Relaxed structures: amorphous Ti68La18Nb14 oxide

A learned potential made each cell by melting and quenching, and DFT then relaxed it at 0 K.

A cell of the glass, with its volume free (La6Nb4O65Ti23), relaxed in r2SCAN+rVV10:
98
Lattice="10.5528 0 0 0 10.5528 0 0 0 10.5528" pbc="T T T"
O 4.091 0.088 0.184
O 1.627 0.524 0.158
O 7.071 2.182 0.317
O 8.46 10.428 0.348
Ti 6.387 4.695 0.398
O 6.332 8.957 0.53
O 8.336 4.907 0.613
O 8.769 7.384 0.708
Ti 10.316 0.393 0.764
O 4.66 4.168 0.816
La 4.21 7.792 0.856
O 2.265 2.854 1.208
Ti 0.122 7.791 1.191
Ti 7.937 8.946 1.323
Ti 3.001 0.961 1.476
O 1.848 7.551 1.802
O 10.07 3.742 2.05
O 10.005 9.317 2.019
O 4.582 2.018 2.15
Ti 6.939 2.004 2.144
Nb 3.597 3.976 2.304
O 0.479 1.105 2.357
Ti 8.989 5.033 2.444
O 7.016 3.837 2.509
O 10.321 6.4 2.541
O 8.476 1.408 2.625
O 3.748 6.046 2.61
O 2.822 10.148 2.586
Ti 0.904 2.829 2.849
O 1.771 4.664 2.891
O 4.906 8.356 3.074
O 7.554 9.084 3.124
O 6.071 0.685 3.332
Ti 1.711 6.456 3.331
O 6.335 6.059 3.444
O 2.692 2.23 3.594
O 4.682 3.855 3.844
Ti 4.621 1.779 4.136
Ti 4.77 6.788 4.108
O 1.216 8.531 4.09
Ti 5.993 9.54 4.089
La 9.488 0.032 4.202
O 8.554 4.757 4.239
Ti 2.496 9.913 4.439
O 0.274 2.925 4.555
Nb 6.611 4.499 4.566
O 4.3 10.503 4.751
O 2.951 6.58 4.91
O 6.238 2.541 5.009
O 1.285 0.488 5.104
O 0.457 6.271 5.122
O 2.342 4.105 5.526
O 5.273 8.188 5.458
O 7.286 9.869 5.539
O 5.242 5.509 5.633
Ti 1.698 2.305 5.677
O 8.821 1.705 5.761
Ti 0.89 7.862 5.796
O 3.593 1.942 5.968
O 7.727 6.856 6.039
O 2.624 8.883 6.113
O 9.861 8.864 6.154
La 9.97 4.51 6.296
Ti 3.199 5.274 6.445
O 7.484 4.139 6.471
Ti 7.424 2.259 6.59
Nb 7.794 8.508 6.747
Ti 4.272 8.635 6.968
O 0.87 2.732 7.189
O 5.921 1.546 7.581
Ti 4.289 2.314 7.589
O 4.295 4.139 7.592
O 1.787 5.33 7.743
O 3.829 6.97 7.673
O 0.82 7.726 7.749
La 6.189 5.888 7.902
O 6.221 8.471 7.868
O 4.188 10.164 8.003
O 1.167 0.014 8.145
O 8.588 9.758 8.182
O 8.254 1.995 8.344
Nb 10.448 9.301 8.323
O 8.556 6.976 8.447
O 3.14 1.881 8.916
O 9.661 4.375 8.966
Ti 2.196 6.764 8.979
O 6.844 4.147 9.282
Ti 2.853 10.419 9.318
La 6.569 0.06 9.405
La 1.431 3.426 9.483
O 2.735 8.539 9.587
Ti 8.51 2.986 9.745
Ti 9.225 6.094 9.809
O 0.41 6.563 10.131
O 2.894 5.801 10.209
O 0.043 9.173 10.187
O 10.004 2.037 10.43
O 5.911 6.295 10.406

A cell of the glass, with its volume free (La7Nb5O69Ti23), relaxed in r2SCAN+rVV10:
104
Lattice="10.9552 0 0 0 10.9552 0 0 0 10.9552" pbc="T T T"
O 7.728 7.457 0.107
O 8.049 0.04 0.173
O 5.256 4.093 0.306
O 2.744 5.205 0.46
Ti 8.592 9.155 0.488
O 10.501 10.033 0.453
Ti 9.063 6.153 0.749
O 9.207 2.552 0.77
O 4.569 9.407 0.82
La 5.695 0.621 0.902
Ti 3.452 3.259 0.923
O 9.852 7.829 1.178
O 1.559 3.118 1.271
Nb 1.111 4.955 1.329
O 5.193 6.823 1.302
Ti 0.699 8.657 1.256
O 7.726 5.402 1.707
O 1.167 6.944 1.839
Nb 5.735 5.065 1.854
O 7.308 9.189 1.902
La 10.859 1.036 1.964
O 3.908 1.754 2.033
Ti 8.742 3.626 2.171
O 10.064 5.205 2.201
Ti 5.12 8.628 2.3
O 6.869 3.44 2.604
O 4.121 4.328 2.575
O 1.308 9.693 2.606
O 7.182 1.077 2.718
O 5.507 10.158 3.228
O 1.406 4.866 3.293
O 9.65 2.751 3.387
O 3.64 8.171 3.361
O 9.363 10.545 3.435
O 1.473 1.659 3.513
Ti 7.397 10.301 3.453
O 5.804 5.94 3.67
Ti 10.93 6.455 3.653
Ti 3.25 1.464 3.825
O 9.929 7.869 4.006
Ti 6.886 2.293 4.157
La 3.343 5.934 4.308
Ti 2.183 9.196 4.271
O 5.169 2.149 4.537
O 1.43 7.261 4.541
O 3.136 10.752 4.497
O 7.654 9.09 4.81
Ti 9.747 9.522 4.948
O 10.306 5.334 4.963
La 0.719 3.277 5.13
O 7.43 3.97 5.111
O 7.344 0.775 5.235
O 2.964 2.678 5.249
O 0.574 9.572 5.182
Ti 6.346 5.663 5.323
O 7.999 6.36 5.774
O 5.661 7.356 5.811
Ti 8.917 4.612 6.103
O 4.944 4.651 6.111
O 9.559 2.806 6.177
Ti 4.487 2.901 6.341
O 2.751 8.758 6.289
O 2.277 5.298 6.404
Ti 7.228 8.08 6.375
O 9.757 0.049 6.456
O 9.278 8.496 6.689
O 4.819 0.199 6.856
Ti 6.692 0.62 6.92
La 0.544 7.391 6.922
O 6.079 2.417 7.226
O 10.818 4.836 7.323
O 7.18 9.76 7.319
Ti 10.033 1.626 7.502
O 0.832 1.914 7.478
Nb 3.529 9.952 7.486
O 8.304 4.644 7.79
O 3.451 3.039 7.86
Ti 9.117 9.991 7.933
O 6.886 7.12 8.109
O 8.047 0.93 8.187
Nb 2.606 4.98 8.217
O 0.169 9.283 8.349
O 2.333 0.018 8.587
O 9.909 6.713 8.731
O 4.315 8.907 8.704
O 1.886 6.598 8.813
O 4.274 5.485 8.929
La 6.227 4.101 8.989
Nb 10.09 4.712 9.013
O 10.033 0.331 9.142
O 9.61 2.848 9.091
Ti 2.034 2.01 9.163
O 1.365 3.824 9.25
Ti 8.207 7.165 9.238
O 8.622 9.013 9.517
Ti 0.7 10.307 9.715
Ti 8.496 1.519 10.128
O 8.342 5.304 10.109
O 6.834 2.145 10.208
O 1.065 1.17 10.426
O 3.536 2.253 10.366
La 3.654 7.407 10.39
O 1.728 8.941 10.721
O 10.737 5.284 10.839

A cell of the glass, with its volume free (La5Nb5O66Ti23), relaxed in r2SCAN+rVV10:
99
Lattice="10.569 0 0 0 10.569 0 0 0 10.569" pbc="T T T"
O 2.996 8.775 0.138
O 9.937 6.96 0.316
O 2.659 3.422 0.409
O 7.872 3.164 0.547
O 7.389 6.363 0.46
Ti 5.675 7.061 0.543
O 3.663 6.349 0.631
O 0.062 2.353 0.764
Ti 3.538 1.668 0.912
Ti 4.076 4.495 1.054
O 5.045 2.811 1.31
O 0.746 9.923 1.263
La 9.327 4.752 1.495
O 8.687 8.815 1.477
O 8.91 0.824 1.563
O 1.48 7.35 1.782
La 6.734 10.174 1.815
O 5.623 5.413 1.882
O 5.083 8.189 1.865
O 4.354 0.415 1.975
Ti 3.141 8.132 1.955
Ti 0.034 0.978 2.272
O 2.135 1.619 2.328
Nb 10.33 7.993 2.317
O 3.536 4.483 2.858
O 9.325 6.587 2.904
O 0.793 4.564 3.13
O 2.612 9.413 3.216
O 10.239 9.891 3.371
Ti 3.372 0.616 3.669
O 0.01 2.084 3.668
Ti 1.587 3.128 3.737
Nb 5.075 5.307 3.695
O 3.689 6.937 3.669
O 8.607 4.106 3.805
O 6.67 6.54 3.782
O 0.585 7.712 4.133
O 6.784 9.318 4.139
O 7.617 1.406 4.152
O 3.436 2.455 4.272
O 5.797 3.765 4.536
Ti 1.009 9.483 4.571
O 4.906 0.554 4.704
O 1.808 0.569 4.859
Ti 7.748 3.212 5.004
La 10.256 5.688 5.044
Nb 6.645 7.739 5.165
Ti 6.752 0.412 5.308
Ti 3.468 7.207 5.437
O 8.556 7.553 5.521
O 1.388 3.482 5.605
O 5.089 6.165 5.643
Ti 4.587 2.407 5.731
O 2.35 8.685 5.725
O 4.946 8.621 5.919
O 2.264 5.946 5.974
O 6.301 1.957 6.303
O 9.129 2.623 6.277
O 7.814 4.681 6.346
O 0.024 9.61 6.344
O 7.838 10.015 6.557
La 0.549 1.477 6.751
O 4.013 3.929 6.782
O 3.534 1.397 6.9
Ti 8.945 8.635 6.965
Ti 2.255 4.408 7.129
O 0.051 7.251 7.126
O 6.754 7.58 7.275
Ti 1.453 8.497 7.307
O 0.021 4.782 7.485
Ti 8.923 3.853 7.714
O 3.301 7.834 7.747
La 5.949 5.227 7.787
Ti 5.153 8.454 7.789
O 1.897 10.186 8.119
O 1.822 2.855 8.287
O 4.931 10.095 8.397
Ti 3.578 0.724 8.526
O 7.124 3.292 8.53
O 2.542 5.514 8.68
O 8.606 5.54 8.783
O 9.018 8.163 8.759
O 9.778 2.601 8.948
Ti 10.215 6.279 8.867
O 4.987 7.095 9.239
O 1.199 7.917 9.228
Ti 3.017 7.037 9.522
O 10.133 0.042 9.603
O 4.593 1.732 9.715
Ti 1.02 3.225 9.952
O 5.269 4.47 9.981
O 7.235 0.962 10.142
O 0.363 4.846 10.111
Nb 1.221 9.774 10.08
O 2.358 0.812 10.191
Nb 6.302 2.81 10.159
Ti 8.995 1.444 10.358
Ti 8.305 7.877 10.495
O 6.599 8.663 10.484

A cell of the glass, with its volume free (La7Nb5O69Ti23), relaxed in r2SCAN+rVV10:
104
Lattice="10.9771 0 0 0 10.9771 0 0 0 10.9771" pbc="T T T"
Ti 6.341 4.41 0.078
Ti 4.056 6.921 0.275
O 1.879 9.646 0.334
O 0.441 1.051 0.456
Ti 2.019 4.043 0.526
O 5.65 6.045 0.648
O 10.319 9.395 0.61
O 2.967 5.48 0.659
O 0.474 6.726 0.682
O 7.917 4.497 0.805
O 7.184 8.421 0.851
La 6.184 1.001 1.254
O 4.214 10.472 1.265
O 9.139 6.767 1.369
Ti 0.624 10.618 1.416
O 5.564 3.39 1.542
O 0.327 4.379 1.636
Nb 8.768 8.591 1.729
O 9.294 2.182 1.949
O 2.725 3.088 1.939
O 3.701 7.797 1.902
O 8.163 10.546 1.995
Ti 10.901 6.259 2.445
Ti 3.507 9.527 2.595
Ti 4.241 3.346 2.846
Nb 10.283 3.327 2.938
O 1.923 10.463 2.891
O 10.611 0.16 2.989
O 4.637 1.473 3.017
O 4.345 5.222 3.037
La 6.824 5.981 2.955
O 10.669 8.134 3.019
Ti 8.758 0.584 3.314
O 7.246 1.565 3.361
O 9.732 5.157 3.436
O 1.535 6.42 3.384
O 7.974 8.125 3.401
O 0.699 2.461 3.846
O 4.664 10.123 3.889
Ti 3.407 6.455 3.962
O 6.508 4.112 4.197
Ti 0.924 0.606 4.322
O 5.18 7.362 4.277
Ti 0.896 8.141 4.458
O 2.847 8.356 4.531
O 9.151 2.721 4.598
Ti 4.395 1.018 4.761
O 3.935 2.961 4.849
O 8.804 10.337 4.77
Ti 7.267 2.75 4.914
O 2.541 0.798 5.117
Ti 8.043 8.334 5.247
Ti 4.737 8.791 5.311
O 0.584 9.778 5.334
O 6.089 1.356 5.519
O 3.287 5.565 5.497
O 7.598 6.666 5.545
O 0.071 7.039 5.558
O 6.549 9.263 5.748
O 10.851 1.047 5.912
Ti 3.535 3.93 6.39
O 4.454 10.633 6.364
Nb 9.788 10.48 6.526
La 10.156 3.334 6.74
O 7.687 3.424 6.718
O 9.323 8.532 6.705
O 4.447 7.792 6.891
Ti 6.212 0.022 7.007
O 1.697 4.134 7.181
O 8.3 0.333 7.266
O 5.027 4.262 7.257
La 2.043 0.146 7.383
Ti 10.636 7.132 7.4
La 6.302 6.201 7.489
O 1.569 7.104 7.589
O 3.313 2.258 7.688
O 9.88 5.561 7.736
O 5.921 1.545 8.048
O 10.813 10.317 8.126
O 6.119 9.697 8.244
O 0.486 1.991 8.339
Nb 3.193 7.535 8.341
Ti 7.14 3.04 8.462
Ti 1.761 3.199 8.734
O 3.054 9.423 8.655
O 8.821 2.719 9.017
O 7.146 4.783 9.233
O 4.36 6.303 9.154
O 7.538 7.543 9.213
Ti 4.366 1.888 9.295
O 10.6 7.621 9.282
O 2.768 0.743 9.627
La 9.77 0.698 9.798
Nb 6.716 9.016 9.906
O 0.763 4.193 9.986
O 5.928 2.779 10.1
O 3.16 3.213 10.123
O 5.067 0.358 10.155
La 9.552 5.432 10.231
O 2.414 7.474 10.184
O 7.775 10.534 10.283
O 4.839 8.617 10.425
Ti 3.55 10.235 10.391
Ti 0.743 8.124 10.647

A cell of the glass, with its volume free (La5Nb5O66Ti23), relaxed in r2SCAN+rVV10:
99
Lattice="10.6791 0 0 0 10.6791 0 0 0 10.6791" pbc="T T T"
La 6.753 5.049 0.033
Ti 10.226 0.362 0.392
O 9.695 4.803 0.536
O 4.369 6.111 0.505
Ti 0.757 3.687 0.689
O 5.713 8.511 0.706
O 6.683 0.443 0.926
O 10.334 2.167 1.023
O 1.59 0.242 1.083
Nb 0.706 7.942 1.067
O 2.54 7.857 1.197
O 4.089 0.132 1.333
O 1.981 5.021 1.277
O 9.138 0.26 1.828
O 5.348 2.503 2.008
Ti 3.301 6.114 2.087
O 7.098 6.188 2.068
O 10.246 6.777 2.167
O 8.299 8.529 2.16
Ti 6.481 7.983 2.294
Ti 9.454 4.987 2.366
Ti 2.809 0.273 2.52
O 8.151 3.644 2.456
Ti 5.976 0.738 2.575
Nb 9.134 1.947 2.721
O 2.376 2.211 2.71
O 0.072 3.78 2.83
O 4.26 4.747 2.805
O 0.385 8.936 2.943
O 4.823 7.234 3.145
Ti 4.163 2.986 3.207
O 6.132 9.689 3.313
O 7.416 1.427 3.566
Nb 9.234 7.823 3.623
O 4.322 0.965 3.749
O 2.355 6.772 3.735
O 2.947 9.589 3.873
O 9.08 5.859 4.044
O 10.231 1.488 4.173
Ti 1.272 2.595 4.237
O 7.322 7.658 4.333
La 6.759 5.249 4.364
Ti 1.397 8.621 4.537
O 5.36 3.143 4.725
O 2.715 3.808 4.814
Ti 3.976 7.21 4.821
O 8.802 9.643 4.802
O 10.59 7.645 5.092
O 2.043 1.35 5.16
Ti 6.969 9.27 5.241
Ti 4.238 10.331 5.206
O 8.042 3.35 5.464
O 4.666 5.695 5.487
O 5.015 8.648 5.475
O 6.017 0.301 5.625
O 0.153 3.587 5.558
Ti 6.663 2.081 5.684
La 1.038 5.69 5.712
O 0.937 9.911 5.826
O 2.449 7.761 5.963
Ti 9.931 10.568 6.059
Ti 3.925 3.955 6.231
O 8.353 1.13 6.654
Nb 9.497 2.862 6.676
O 7.186 6.096 6.684
O 3.409 10.495 6.758
O 0.145 1.427 7.02
O 7.31 8.881 7.001
Ti 2.112 1.13 7.116
O 5.803 2.873 7.075
O 2.882 5.063 7.12
O 3.11 2.556 7.35
O 9.737 9.594 7.542
O 0.223 6.434 7.81
O 9.394 4.054 7.991
Ti 7.221 7.183 7.982
La 1.351 8.581 8.156
Ti 8.162 10.348 8.44
O 6.539 0.583 8.612
O 1.885 0.377 8.882
Ti 5.868 2.503 8.977
O 5.682 6.928 8.997
O 2.932 7.218 9.084
Ti 10.097 5.584 9.213
O 8.359 6.306 9.238
O 5.011 4.038 9.408
La 2.925 4.863 9.464
O 9.234 0.619 9.592
O 0.693 4.154 9.594
O 7.386 9.178 9.565
O 4.136 9.495 9.658
O 7.291 2.985 9.828
O 4.639 1.323 9.896
Ti 4.374 7.651 10.067
Nb 5.806 10.274 10.196
O 0.466 6.795 10.297
Ti 2.857 0.921 10.382
O 0.083 9.292 10.58
O 2.289 2.58 10.669

A cell of the glass, with its volume free (La6Nb4O65Ti23), relaxed in r2SCAN+rVV10:
98
Lattice="10.6413 0 0 0 10.6413 0 0 0 10.6413" pbc="T T T"
O 9.669 2.884 0.012
La 2.155 9.814 0.07
Nb 8.041 1.943 0.245
Ti 2.638 6.079 0.447
O 10.532 8.792 0.386
O 3.858 2.609 0.451
O 1.769 4.439 0.471
Ti 6.267 8.9 0.544
O 8.726 6.168 0.742
O 9.207 0.375 0.818
Ti 7.043 5.575 0.811
O 6.103 7.156 0.78
O 6.047 0.955 0.881
O 7.359 3.653 1.053
O 4.19 5.357 1.212
O 2.942 7.784 1.373
O 0.66 6.45 1.494
O 7.88 8.857 1.731
O 3.432 0.203 1.956
La 0.229 1.999 2.022
O 5.475 9.315 2.297
O 8.362 1.998 2.417
O 1.032 10.437 2.405
Ti 4.965 0.928 2.565
La 10.307 8.607 2.69
O 4.853 2.778 2.823
O 9.844 4.235 2.83
O 6.651 5.178 2.827
Ti 3.953 8.229 2.796
Ti 7.995 3.818 2.929
Ti 0.64 5.382 2.945
Nb 4.273 4.569 2.975
O 2.378 4.686 3.198
Ti 7.292 9.184 3.38
O 4.532 6.695 3.485
O 6.544 0.45 3.707
Ti 2.338 0.047 3.81
O 1.859 1.919 3.812
O 2.688 8.835 3.899
O 8.818 10.117 3.878
O 8.218 7.518 4.044
O 0.133 6.605 4.113
O 4.223 0.457 4.342
Ti 8.285 1.277 4.285
O 9.993 1.815 4.458
O 7.611 3.212 4.601
O 4.619 4.604 4.847
O 5.996 8.86 4.9
La 6.191 6.406 5.118
Ti 0.905 2.053 5.448
O 1.247 10.575 5.373
Ti 9.41 7.075 5.47
Nb 5.751 10.638 5.614
O 7.528 0.898 5.944
O 0.842 3.82 5.869
O 10.44 8.463 5.94
O 9.326 5.427 6.275
O 2.615 2.026 6.393
O 5.305 1.827 6.565
La 3.159 4.29 6.623
O 7.894 7.521 6.592
O 4.098 10.168 6.748
O 0.162 1.283 7.133
O 1.553 6.003 7.124
Nb 0.341 9.959 7.072
La 7.27 3.061 7.186
O 5.635 5.142 7.205
Ti 3.831 1.29 7.431
O 6.366 9.817 7.42
Ti 10.55 4.665 7.471
O 4.043 7.567 7.59
O 9.152 9.796 7.674
O 9.427 3.29 7.922
O 1.773 8.976 7.872
Ti 7.766 8.58 8.022
Ti 2.304 7.188 8.187
Ti 4.842 9.133 8.312
O 1.227 3.456 8.516
O 3.893 2.864 8.597
Ti 5.326 6.034 8.743
O 6.219 7.654 8.685
Ti 10.503 1.956 8.997
O 10.293 5.655 9.028
O 4.102 0.382 9.134
O 8.781 1.145 9.174
O 0.346 10.591 9.152
O 3.47 5.729 9.28
O 9.067 7.946 9.293
O 6.637 2.379 9.459
O 6.486 5.129 9.733
O 1.586 7.261 9.888
O 7.371 9.671 9.875
Ti 9.326 9.912 9.945
Ti 2.422 3.188 9.962
Ti 5.024 1.746 10.106
O 4.575 8.937 10.15
Ti 10.141 6.859 10.334
O 1.395 1.739 10.414
